Relaxed surfaces of PtSnS4 (P2/m)

Miller indices refer to the conventional cell with roughly a = 5.6 Å, b = 3.6 Å, c = 6.2 Å, beta = 90.8°. A slab's termination, or an adsorbate's site, needn't be the most stable one. Unless it was free, the lattice is the bulk crystal's, which may come from another functional.

A (100) slab (3 Pt, 12 S and 3 Sn atoms), relaxed in r2SCAN+rVV10:
18
Lattice="3.6105 0 0 0 6.2232 0 0 0 28.2585" pbc="T T F"
S 0 1.959 7.144
S 1.805 5.322 7.246
Pt 0 0.017 8.545
Sn 1.805 3.125 8.539
S 1.805 0.931 9.833
S 0 4.289 9.944
S 0 2.029 12.726
S 1.805 5.385 12.84
Pt 0 0.082 14.129
Sn 1.805 3.193 14.129
S 1.805 1.002 15.418
S 0 4.358 15.533
S 0 2.098 18.314
S 1.805 5.456 18.426
Pt 0 0.146 19.714
Sn 1.805 3.262 19.72
S 1.805 1.065 21.012
S 0 4.428 21.115
